Relaxed structures: amorphous SiO2/HfO2 with an oxide layer of 50% Bi and 50% Ti

Each slab has the added oxide between SiO2 below and HfO2 above. Learned potentials melted, quenched and relaxed it. DFT then relaxed only its middle, for up to 12 steps.

A slab (Bi4Hf24O110Si24Ti4), relaxed in r2SCAN:
166
Lattice="10.5 0 0 0 10.5 0 0 0 29" pbc="T T F"
O 3.533 9.895 5.045
O 1.272 0.677 5.134
O 3.287 2.171 5.101
O 3.229 7.18 5.394
O 9.991 2.781 5.488
Si 2.821 0.724 5.648
O 2.45 4.68 5.612
O 9.232 0.253 5.837
O 5.011 3.895 5.789
Si 0.002 1.269 5.895
O 7.404 2.807 5.944
Si 3.462 3.5 6.008
Si 3.416 8.642 6.075
Si 2.376 6.126 6.306
Si 8.826 3.444 6.416
O 8.62 5.064 6.515
O 0.836 6.633 6.468
Si 6.089 3.212 6.792
O 1.993 8.897 6.871
O 4.726 8.61 7.009
O 7.237 9.408 6.963
Si 8.752 9.887 7.137
O 6.768 6.92 7.208
O 3.221 0.674 7.254
O 9.786 8.64 7.309
Si 0.744 7.982 7.398
O 0.48 1.343 7.455
O 5.498 1.942 7.614
O 3.233 3.182 7.607
Si 7.53 5.58 7.63
Si 6.188 8.374 7.626
O 6.457 4.384 7.843
O 3.021 6.167 7.821
O 9.069 2.975 7.958
Si 3.953 1.817 8.156
O 8.807 0.345 8.456
Si 9.789 1.639 8.515
O 0.824 7.767 9.009
O 8.114 5.945 9.094
O 6.171 8.768 9.195
Si 3.083 5.322 9.291
O 2.1 4.052 9.544
O 3.679 1.361 9.633
O 10.386 4.941 9.654
O 0.057 2.175 9.847
O 4.489 4.588 9.807
Si 0.702 3.661 10.238
Si 8.999 5.38 10.32
Bi 9.822 8.524 10.286
O 2.835 6.513 10.372
Si 5.861 8.998 10.772
O 8.61 4.015 11.054
Si 3.94 1.071 11.202
O 5.034 7.705 11.207
O 5.17 10.449 11.193
O 9.17 6.684 11.305
Si 4.749 4.112 11.374
O 7.419 1.586 11.477
O 7.231 9.102 11.628
O 4.216 2.59 11.744
Si 3.744 6.848 11.676
O 0.846 3.667 11.824
O 6.29 4.016 11.757
Si 7.603 3.117 11.939
O 2.748 0.324 11.971
O 0.441 8.796 11.986
O 4.228 5.399 12.238
Ti 7.226 0.177 12.717
O 2.996 7.791 12.739
Ti 1.987 9.332 12.823
Si 1.006 4.246 13.337
O 8.162 2.972 13.431
O 0.412 5.749 13.448
Bi 9.392 7.142 13.617
O 8.702 10.282 13.563
O 2.576 4.09 13.672
O 7.522 6.205 14.058
O 6.329 0.352 14.308
O 0.133 3.304 14.301
O 1.658 9.556 14.505
Si 9.116 3.067 14.747
O 5.715 4.27 14.787
Ti 3.777 4.146 15.032
Si 7.046 5.109 15.186
O 8.419 4.29 15.546
Hf 8.193 0.021 15.554
O 9.129 1.758 15.645
O 3.877 2.216 15.603
O 3.739 5.808 15.666
O 9.71 9.19 15.902
O 4.267 9.722 15.927
Bi 5.181 7.784 16.012
Ti 5.044 0.842 16.063
O 2.061 4.002 16.278
Hf 1.076 9.16 16.437
O 1.516 7.232 16.451
O 6.78 5.886 16.622
O 7.043 9.077 16.576
O 6.762 1.322 16.728
O 1.527 0.539 17.254
Hf 2.449 5.748 17.319
Hf 2.568 2.353 17.382
O 4.237 1.052 17.822
O 4.059 7.177 17.816
O 9.066 0.347 17.956
O 3.704 3.986 18.062
O 9.068 7.277 18.101
O 8.584 3.896 18.28
Hf 7.694 5.786 18.433
Hf 7.978 9.076 18.43
Hf 7.763 1.928 18.457
O 0.896 8.778 18.609
O 1.056 2.744 18.766
O 0.931 5.626 18.895
O 6.656 7.68 18.968
O 6.808 0.049 19.219
Bi 0.37 0.408 19.258
O 6.14 2.466 19.416
O 6.105 5.364 19.509
Hf 10.192 3.924 19.609
Hf 10.414 7.332 19.601
Hf 4.932 0.547 19.659
Hf 4.736 3.9 19.72
Hf 4.848 7.272 19.671
O 9.127 2.172 20.093
O 9.17 8.998 20.133
O 4.115 9.181 20.063
O 3.693 2.116 20.206
O 3.669 5.691 20.203
O 9.07 5.68 20.157
O 5.029 0.402 21.802
O 10.281 0.392 21.816
O 5.03 3.899 21.802
O 10.283 3.894 21.819
O 5.031 7.401 21.798
O 10.282 7.396 21.819
O 2.502 0.396 21.997
O 7.755 0.405 22.009
O 2.505 3.899 22
O 7.756 3.902 22.007
O 2.502 7.399 21.996
O 7.759 7.404 22.008
Hf 3.622 2.148 22.283
Hf 8.873 2.152 22.303
Hf 3.621 5.651 22.283
Hf 8.873 5.652 22.303
Hf 3.621 9.149 22.281
Hf 8.873 9.154 22.301
Hf 1.04 0.394 23.396
Hf 6.281 0.404 23.39
Hf 1.042 3.896 23.398
Hf 6.283 3.903 23.39
Hf 1.041 7.397 23.398
Hf 6.283 7.404 23.387
O 2.192 2.145 23.815
O 10.25 2.146 23.771
O 4.992 2.155 23.759
O 7.433 2.155 23.825
O 2.188 5.65 23.815
O 10.245 5.644 23.776
O 4.99 5.656 23.757
O 7.43 5.654 23.82
O 2.19 9.143 23.815
O 4.99 9.153 23.755
O 7.43 9.155 23.821
O 10.246 9.152 23.775

A slab (Bi4Hf24O110Si24Ti4), relaxed in r2SCAN:
166
Lattice="10.5 0 0 0 10.5 0 0 0 29" pbc="T T F"
O 6.418 1.572 5.137
O 4.098 6.416 5.138
O 6.151 4.342 5.163
O 1.29 6.825 5.182
O 8.534 3.008 5.31
O 9.166 7.465 5.282
O 7.341 9.453 5.444
O 0.769 2.7 5.709
Si 6.956 3.012 5.706
O 6.619 6.899 5.714
O 4.811 10.078 5.702
O 10.021 4.987 5.771
Si 5.498 5.743 5.77
Si 6.309 0.128 5.896
Si 10.364 6.546 5.912
Si 2.75 7.057 5.877
Si 7.791 7.989 5.997
Si 9.867 3.431 6.117
O 2.774 8.665 6.108
O 2.642 0.963 6.167
Si 3.431 10.082 6.53
Si 2.055 2.389 6.665
O 3.116 3.634 6.685
O 6.863 2.955 7.339
O 5.06 5.32 7.277
O 2.64 6.227 7.271
O 6.517 0.387 7.481
O 10.346 6.828 7.523
Si 3.524 4.917 7.629
O 8.091 8.083 7.604
O 9.66 3.035 7.692
O 3.594 10.123 8.137
O 1.585 2.335 8.223
Si 6.589 1.735 8.366
Si 9.029 7.041 8.443
O 8.13 5.674 8.617
Si 0.208 2.857 8.904
O 5.184 1.968 9.125
O 3.522 4.568 9.198
O 7.684 1.549 9.537
O 0.222 4.269 9.719
Si 3.402 9.704 9.715
O 10.32 1.69 9.932
O 9.302 7.591 9.922
O 6.15 4.399 10.015
Si 7.364 5.474 10.027
O 4.327 8.391 10.059
O 1.861 9.471 10.166
O 6.591 6.897 10.314
Si 4.568 4.524 10.425
O 3.788 0.474 10.663
Si 4.816 1.692 10.677
O 7.779 9.661 10.693
Si 7.615 0.75 10.95
Si 5.177 7.364 10.988
O 8.503 4.99 11.096
Si 10.114 4.621 11.205
O 4.395 5.93 11.249
Si 8.875 8.533 11.168
O 4.304 3.134 11.267
O 6.112 1.129 11.556
Si 10.277 1.715 11.555
O 10.233 9.179 11.649
Si 1.234 9.726 11.673
O 0.475 5.773 11.924
O 8.782 1.206 11.957
O 1 0.808 12.068
O 10.346 3.245 12.066
O 8.197 7.786 12.435
O 5.557 8.084 12.378
O 2.146 8.968 12.708
Si 6.893 8.224 13.32
O 2.402 4.341 13.763
Ti 0.948 5.524 13.755
O 6.974 2.454 13.936
O 7.19 9.701 13.901
Bi 5.566 4.115 14.047
Ti 5.567 0.839 14.137
O 4.307 10.186 14.1
O 4.372 2.321 14.256
O 9.937 4.818 14.352
O 6.777 7.192 14.536
Bi 2.802 8.572 14.638
O 1.165 7.014 14.7
Bi 8.658 2.865 15.211
Ti 2.773 3.344 15.204
O 9.603 0.862 15.31
O 1.743 1.879 15.316
Bi 8.549 6.356 15.463
O 6.983 4.494 15.731
O 6.293 0.613 15.803
Hf 8.267 10.027 15.757
O 4.39 4.338 15.873
O 9.3 8.325 15.902
O 1.427 9.529 15.979
O 1.618 4.435 16.346
Hf 0.847 0.967 16.849
O 7.728 2.086 17.241
Hf 5.873 4.674 17.409
O 7.316 6.554 17.401
Hf 0.436 8.38 17.435
O 10.2 2.85 17.536
O 7.245 9.577 17.529
O 9.708 10.12 17.485
O 10.135 6.145 17.559
O 4.751 6.389 17.639
O 4.682 9.675 17.654
Hf 5.978 0.951 17.793
O 5.09 2.767 17.815
Ti 0.64 4.47 17.8
O 2.241 2.02 17.918
Hf 5.985 8.02 18.093
O 2.186 7.646 18.324
O 1.487 10.064 18.396
O 7.434 4.427 18.801
Hf 8.657 2.666 18.992
O 2.13 4.595 18.976
Hf 8.602 6.205 19.044
Hf 3.496 2.846 19.09
Hf 3.355 6.225 19.106
Hf 3.26 9.661 19.065
Hf 8.555 9.858 19.171
O 9.866 8.095 19.346
O 7.202 0.957 19.39
O 4.331 0.948 19.525
O 4.639 4.594 19.546
O 7.3 7.96 19.539
O 9.767 1.024 19.647
O 9.848 4.501 19.567
O 4.501 7.999 19.622
O 3.393 2.759 21.217
O 8.642 2.759 21.22
O 3.393 6.261 21.217
O 8.642 6.26 21.219
O 3.393 9.759 21.217
O 8.643 9.757 21.219
O 0.67 2.756 21.419
O 5.921 2.758 21.415
O 0.67 6.256 21.418
O 5.921 6.257 21.414
O 0.671 9.756 21.416
O 5.921 9.758 21.414
Hf 4.81 1.009 21.701
Hf 10.06 1.004 21.704
Hf 4.809 4.509 21.7
Hf 10.058 4.505 21.705
Hf 4.808 8.008 21.7
Hf 10.058 8.005 21.705
Hf 2.146 2.755 22.804
Hf 7.395 2.757 22.805
Hf 2.146 6.255 22.804
Hf 7.395 6.257 22.805
Hf 2.147 9.754 22.803
Hf 7.394 9.757 22.804
O 1.001 1.004 23.23
O 3.443 1.007 23.174
O 6.25 1.008 23.226
O 8.692 1.006 23.177
O 1 4.506 23.232
O 3.441 4.508 23.172
O 6.25 4.509 23.228
O 8.691 4.509 23.178
O 1.002 8.005 23.229
O 3.442 8.008 23.175
O 6.25 8.008 23.226
O 8.691 8.008 23.179

A slab (Bi4Hf24O110Si24Ti4), relaxed in r2SCAN:
166
Lattice="10.5 0 0 0 10.5 0 0 0 29" pbc="T T F"
O 2.559 4.74 5.082
O 4.433 6.752 5.096
O 5.259 4.156 5.152
O 10.474 4.151 5.419
Si 4.066 5.213 5.53
O 2.59 8.597 5.529
O 5.955 1.586 5.637
O 5.133 9.379 5.592
O 7.864 3.404 5.83
O 10.284 9.016 5.807
Si 4.122 8.143 5.935
Si 6.244 3.152 6.016
Si 1.242 4.993 6.034
O 0.971 6.608 6.065
O 7.634 10.082 6.093
Si 1.165 8.214 6.237
Si 6.064 0.06 6.25
Si 9.262 3.897 6.494
Si 8.955 9.348 6.733
O 3.843 5.244 7.129
O 9.126 5.378 7.136
O 8.441 7.936 7.307
O 4.256 7.725 7.534
O 5.896 3.523 7.562
O 1.379 4.453 7.586
O 9.848 2.943 7.709
O 5.434 0.229 7.75
O 1.408 8.662 7.77
O 6.817 6.023 7.91
O 9.446 10.3 7.947
Si 8.358 6.497 7.986
Si 3.867 6.323 8.323
Si 6.134 4.733 8.624
Si 0.545 3.571 8.683
O 2.554 6.627 9.142
Si 1.625 7.94 9.198
Si 5.882 0.239 9.327
O 7.411 0.722 9.288
O 4.873 5.569 9.346
Si 8.929 0.23 9.425
O 1.468 2.57 9.555
O 8.578 6.347 9.569
O 0.256 7.328 9.695
O 10.493 4.611 9.781
O 9.764 1.484 9.953
O 6.802 4.231 9.987
O 5.782 9.304 10.103
O 5.055 1.271 10.281
Si 9.991 6.047 10.269
O 2.184 8.927 10.333
O 9.138 9.608 10.563
Si 0.611 1.851 10.736
O 6.865 7.242 11.313
O 1.412 0.615 11.363
Ti 6.418 5.491 11.353
Si 6.292 8.723 11.552
Si 1.561 9.546 11.691
Si 5.143 1.74 11.829
O 9.947 6.076 11.866
O 0.104 2.772 11.966
O 4.112 2.955 12.081
O 0.188 8.851 12.221
O 7.386 9.69 12.24
O 6.66 2.172 12.259
Si 9.075 9.607 12.259
O 4.941 5.531 12.391
O 7.549 4.687 12.518
O 5.066 8.571 12.623
O 4.67 0.608 12.896
O 2.605 9.394 12.91
O 9.5 0.531 12.976
Si 10.056 2.025 13.306
Si 7.309 3.269 13.263
Si 4.137 9.664 13.346
Ti 10.082 6.982 13.404
Bi 4.211 4.177 13.719
O 8.917 8.481 13.674
O 8.733 2.8 13.897
O 1.263 7.029 14
O 0.898 2.022 14.227
O 6.185 3.613 14.43
O 9.278 5.911 14.666
O 4.051 9.552 14.976
O 0.91 10.077 15.425
Bi 1.744 8.196 15.644
Bi 8.527 9.245 15.732
Ti 1.296 1.284 15.851
O 6.352 0.223 16.023
Bi 7.808 5.516 15.963
O 7.121 7.588 16.218
O 3.208 1.515 16.382
O 10.209 7.897 16.392
Ti 4.749 0.018 16.462
O 10.272 1.976 16.488
O 4.727 9.038 17.843
O 1.494 3.544 18.121
O 5.023 3.576 18.113
O 8.357 3.615 18.079
O 8.464 6.28 18.073
O 1.441 1.045 18.21
O 5.025 1.079 18.196
O 1.548 6.375 18.216
O 4.946 6.466 18.216
O 1.55 8.836 18.206
O 8.468 8.848 18.16
O 8.373 1.104 18.294
Hf 3.191 2.386 18.386
Hf 10.163 2.354 18.419
Hf 6.711 7.643 18.362
Hf 10.264 7.671 18.456
Hf 6.722 2.42 18.588
Hf 3.208 7.634 18.637
Hf 1.464 4.932 19.654
Hf 4.972 4.975 19.668
Hf 8.477 4.977 19.693
Hf 1.449 10.248 19.72
Hf 8.45 10.233 19.715
Hf 4.928 10.262 19.736
O 6.601 9.102 19.777
O 3.244 3.878 19.886
O 10.194 3.868 19.876
O 10.216 9.113 19.911
O 6.716 3.843 20.018
O 3.266 9.077 20.04
O 3.226 1.15 20.099
O 10.207 1.109 20.147
O 6.775 6.403 20.065
O 10.171 6.377 20.105
O 6.656 1.129 20.197
O 3.242 6.367 20.189
O 1.46 5.234 21.824
O 4.961 5.234 21.824
O 8.462 5.234 21.823
O 1.462 10.483 21.826
O 4.96 10.484 21.826
O 8.463 10.483 21.826
O 1.461 2.509 22.018
O 4.961 2.509 22.02
O 8.459 2.509 22.017
O 1.46 7.761 22.016
O 4.961 7.76 22.019
O 8.46 7.76 22.017
Hf 3.21 1.394 22.308
Hf 6.71 1.395 22.309
Hf 10.209 1.394 22.307
Hf 3.21 6.645 22.306
Hf 6.71 6.645 22.307
Hf 10.21 6.644 22.306
Hf 1.461 3.98 23.407
Hf 4.961 3.981 23.407
Hf 8.461 3.981 23.407
Hf 1.461 9.23 23.408
Hf 4.962 9.231 23.409
Hf 8.462 9.23 23.409
O 3.211 0.024 23.784
O 6.71 0.023 23.783
O 10.212 0.025 23.783
O 3.211 2.833 23.833
O 6.71 2.832 23.836
O 10.21 2.833 23.83
O 3.21 5.274 23.78
O 6.712 5.274 23.78
O 10.21 5.275 23.78
O 3.21 8.082 23.832
O 6.711 8.082 23.834
O 10.211 8.082 23.832

A slab (Bi4Hf24O110Si24Ti4), relaxed in r2SCAN:
166
Lattice="10.5 0 0 0 10.5 0 0 0 29" pbc="T T F"
O 8.712 0.802 5.072
O 3.571 0.845 5.239
O 0.924 1.578 5.186
O 3.072 6.178 5.227
O 9.361 3.34 5.314
O 2.744 3.464 5.327
O 8.337 8.736 5.513
O 6.132 10.405 5.47
O 0.664 5.128 5.635
Si 9.87 1.815 5.651
O 8.807 6.131 5.723
O 4.128 8.732 5.697
Si 2.43 1.911 5.755
Si 7.721 10.218 5.815
Si 2.249 4.91 5.876
Si 4.583 10.281 5.996
Si 9.651 4.77 6.057
Si 3.612 7.319 6.284
Si 8.448 7.494 6.553
O 4.711 6.505 7.162
O 7.008 7.413 7.247
O 9.931 1.533 7.255
O 2.352 7.602 7.293
O 2.51 1.845 7.383
O 7.852 10.403 7.428
O 2.392 4.998 7.5
O 4.439 0.126 7.599
O 9.295 4.494 7.63
O 9.434 7.773 7.831
O 7.606 2.42 7.923
O 6.715 4.896 8.011
Si 6.062 6.389 8.022
Si 8.604 1.15 8.108
Si 2.115 6.365 8.332
Si 3.667 1.329 8.401
Si 7.96 3.932 8.382
O 4.771 2.489 8.777
O 0.632 6.243 8.946
Si 9.931 7.254 9.263
O 5.699 6.893 9.512
O 9.071 0.933 9.643
O 3.052 6.59 9.588
O 2.936 0.668 9.704
O 8.433 3.85 9.89
O 8.727 6.542 10.098
O 10.498 8.484 10.168
Si 4.839 3.147 10.335
O 4.647 4.71 10.276
Si 4.418 6.303 10.37
Si 9.73 1.122 11.116
Si 2.472 1.343 11.113
O 0.829 1.575 11.083
O 6.302 2.948 11.123
O 3.548 2.582 11.194
Si 7.852 3.5 11.326
Si 8.357 6.511 11.703
O 4.314 6.963 11.79
Si 10.32 8.727 11.766
O 8.832 2.289 11.901
O 9.562 10.193 11.888
O 7.05 7.276 12.114
O 8.148 4.896 12.155
Bi 5.561 8.681 12.191
O 9.602 7.385 12.362
O 2.788 0.487 12.464
O 1.219 8.958 12.536
Si 1.861 10.1 13.495
O 6.679 10.125 13.56
O 4.969 7.959 14.073
O 0.777 0.608 14.239
O 2.726 9.481 14.718
Bi 9.498 3.059 14.879
O 0.152 8.481 15.039
O 8.756 1.135 15.146
Bi 6.582 0.518 15.312
O 7.219 7.546 15.466
Ti 10.003 10.061 15.507
Ti 5.377 7.667 15.678
O 2.784 3.902 15.813
O 7.892 4.076 15.774
Bi 2.191 1.733 16.1
O 3.549 6.983 16.184
Hf 1.88 8.286 16.151
O 0.313 2.645 16.529
O 5.826 5.807 16.622
O 5.508 9.406 16.555
O 8.584 9.393 16.559
O 5.638 3.075 16.727
Si 6.607 4.378 16.669
O 1.238 6.378 16.687
Ti 2.837 5.287 16.846
Si 8.108 7.832 16.763
O 0.788 10.158 16.801
O 9.086 6.631 17.17
O 1.969 1.478 18.236
O 7.157 7.945 18.18
O 2.098 8.653 18.157
O 1.616 4.485 18.295
O 4.091 4.884 18.346
O 6.991 0.973 18.351
O 6.877 4.45 18.357
Hf 0.144 6.141 18.396
O 4.47 0.949 18.456
O 9.588 4.38 18.506
O 4.613 7.987 18.64
Hf 5.697 9.771 18.638
O 9.892 0.949 18.663
Hf 5.739 2.547 18.699
Hf 0.395 2.783 18.777
Hf 5.651 6.277 18.795
O 10.122 8.213 18.764
Ti 0.512 9.833 18.826
O 1.833 6.461 19.829
Hf 3.027 8.136 19.925
Hf 8.324 0.958 19.976
Hf 3.06 1.149 19.961
Hf 8.253 4.489 20.017
Hf 2.885 4.654 19.993
Hf 8.428 8.031 19.995
O 7.142 9.667 20.101
O 7.137 2.73 20.188
O 7.115 6.285 20.164
O 1.783 9.971 20.182
O 1.809 2.864 20.293
O 4.377 2.86 20.294
O 9.614 6.236 20.373
O 4.362 9.84 20.394
O 9.618 2.78 20.458
O 4.352 6.244 20.463
O 9.628 9.805 20.49
O 3.221 1.058 22.1
O 8.474 1.053 22.099
O 3.222 4.546 22.091
O 8.477 4.564 22.09
O 3.228 8.035 22.097
O 8.48 8.064 22.089
O 0.5 1.055 22.305
O 5.746 1.056 22.294
O 0.499 4.557 22.292
O 5.751 4.555 22.278
O 0.507 8.058 22.289
O 5.753 8.052 22.28
Hf 4.63 2.807 22.581
Hf 9.887 2.807 22.583
Hf 4.631 6.302 22.575
Hf 9.887 6.31 22.576
Hf 4.638 9.801 22.578
Hf 9.887 9.805 22.588
Hf 1.972 1.053 23.688
Hf 7.218 1.057 23.679
Hf 1.971 4.553 23.68
Hf 7.215 4.559 23.671
Hf 1.97 8.049 23.682
Hf 7.221 8.055 23.671
O 8.507 2.813 24.045
O 8.508 6.314 24.042
O 3.263 9.797 24.045
O 0.82 2.808 24.113
O 3.261 2.806 24.057
O 6.068 2.812 24.104
O 0.817 6.307 24.109
O 3.26 6.293 24.051
O 6.066 6.306 24.1
O 0.822 9.799 24.118
O 6.071 9.803 24.102
O 8.51 9.806 24.054

A slab (Bi4Hf24O110Si24Ti4), relaxed in r2SCAN:
166
Lattice="10.5 0 0 0 10.5 0 0 0 29" pbc="T T F"
O 4.519 5.859 5.037
O 4.384 8.617 5.139
O 6.736 7.377 5.176
O 4.951 3.143 5.372
O 8.844 5.83 5.514
O 5.227 0.574 5.574
Si 5.155 7.275 5.56
O 8.979 3.137 5.713
O 2.621 10.382 5.826
O 0.638 4.596 5.971
Si 4.517 4.554 6.028
Si 4.161 9.939 6.045
Si 8.043 7.101 6.111
O 8.569 0.456 6.22
Si 9.541 4.578 6.23
O 9.036 8.365 6.173
O 1.422 2.11 6.281
Si 5.426 1.963 6.389
Si 8.461 1.982 6.735
O 3.075 4.313 6.721
Si 1.624 3.633 6.835
Si 1.598 0.597 6.862
O 6.899 2.22 6.954
Si 9.264 9.726 7.009
O 5.689 4.797 7.135
O 0.322 10.137 7.054
O 5.017 7.252 7.186
O 7.51 6.721 7.608
O 4.508 1.939 7.742
O 4.37 9.854 7.685
O 9.303 4.631 7.863
Si 6.006 6.187 7.907
O 9.339 2.092 8.116
O 2.257 0.732 8.34
O 1.1 3.578 8.388
Si 3.866 0.668 8.526
O 8.564 9.489 8.477
Si 10.008 3.449 8.748
O 5.803 6.138 9.469
O 4.374 0.686 10.032
Si 8.297 9.754 10.065
O 7.209 0.379 10.328
O 9.752 3.524 10.329
Bi 5.833 2.096 10.416
O 3.528 5.812 10.746
Si 5.006 6.423 10.82
O 7.848 8.307 10.762
O 9.683 10.114 10.916
O 1.66 4.116 11.048
O 4.189 3.255 11.146
O 4.875 7.995 11.239
Si 3.171 4.402 11.496
Si 0.258 3.61 11.62
O 5.843 5.565 11.914
O 0.476 2.124 12.222
Si 7.91 7.884 12.317
Si 9.707 10.108 12.539
O 7.489 3.547 12.612
O 8.181 6.282 12.566
O 2.896 1.202 12.787
O 10.183 4.492 12.806
Si 4.989 8.37 12.824
O 5.635 1.469 12.879
Si 7.035 5.106 12.891
O 1.518 6.843 12.965
O 9.197 8.613 13.014
O 8.589 0.687 13.067
O 3.177 4.758 13.116
O 6.579 8.317 13.13
Si 1.366 1.344 13.306
O 0.613 10.384 13.307
O 4.435 9.751 13.439
Ti 7.361 1.911 13.486
Si 4.26 0.859 13.583
Si 2.858 6.267 13.646
O 4.167 7.212 13.593
Bi 10.369 6.11 14.077
O 6.655 5.196 14.427
O 1.441 2.013 14.787
O 4.076 1.407 15.111
O 2.441 6.175 15.219
O 7.347 1.874 15.265
O 0.267 4.437 15.79
O 0.012 8.167 15.845
O 7.337 8.307 15.883
O 4.21 4.157 16.019
Hf 2.813 2.691 16.065
Bi 6.299 4.405 16.338
O 3.984 8.366 16.411
O 8.678 5.999 16.611
Bi 1.988 9.18 16.578
O 5.42 6.329 16.712
Ti 8.988 7.98 16.689
Ti 5.786 8.216 16.801
Hf 3.402 6.028 16.897
Ti 9.526 4.434 16.977
Hf 7.587 1.014 17.138
O 9.005 9.943 17.365
O 8.993 2.589 17.485
O 2.311 4.452 17.646
O 6.115 10.031 17.591
O 1.967 7.384 17.713
O 2.52 1.814 17.823
O 6.103 2.195 17.755
O 9.315 7.77 18.551
O 5.988 7.814 18.655
O 9.726 4.616 18.848
O 2.325 9.753 18.752
O 5.763 4.583 18.861
O 7.993 0.902 19.259
O 3.634 6.164 19.346
Hf 9.359 9.768 19.364
O 0.191 0.835 19.538
Hf 9.413 2.551 19.544
Hf 2.395 1.068 19.59
Hf 5.78 2.705 19.602
Hf 2.294 4.542 19.589
Hf 5.799 9.72 19.56
Hf 2.315 7.827 19.674
O 4.543 0.848 19.753
Hf 5.79 6.263 19.87
Hf 9.549 6.376 19.912
O 1.085 6.079 20.04
O 0.854 3.209 20.229
O 7.643 3.24 20.301
O 3.89 3.392 20.25
O 7.663 6.023 20.259
O 0.47 8.63 20.274
O 4.186 8.637 20.277
O 7.618 9.081 20.288
O 2.384 2.057 21.883
O 5.876 2.055 21.884
O 9.371 2.055 21.884
O 2.38 7.313 21.858
O 5.873 7.309 21.862
O 9.372 7.31 21.859
O 2.38 4.584 22.068
O 5.876 4.582 22.078
O 9.376 4.581 22.073
O 2.383 9.84 22.056
O 5.885 9.838 22.059
O 9.38 9.839 22.057
Hf 0.631 8.724 22.336
Hf 4.132 8.721 22.338
Hf 7.631 8.72 22.34
Hf 0.629 3.469 22.365
Hf 4.128 3.466 22.37
Hf 7.625 3.467 22.371
Hf 2.379 6.062 23.447
Hf 9.378 6.061 23.449
Hf 2.383 0.8 23.46
Hf 5.883 0.799 23.463
Hf 9.381 0.799 23.462
Hf 5.876 6.062 23.454
O 0.63 2.095 23.835
O 4.13 2.094 23.844
O 7.625 2.096 23.845
O 0.627 7.354 23.808
O 4.125 7.353 23.815
O 7.625 7.354 23.817
O 0.63 4.914 23.883
O 4.125 4.911 23.89
O 7.628 4.914 23.888
O 4.134 10.15 23.874
O 0.632 10.151 23.874
O 7.635 10.151 23.879
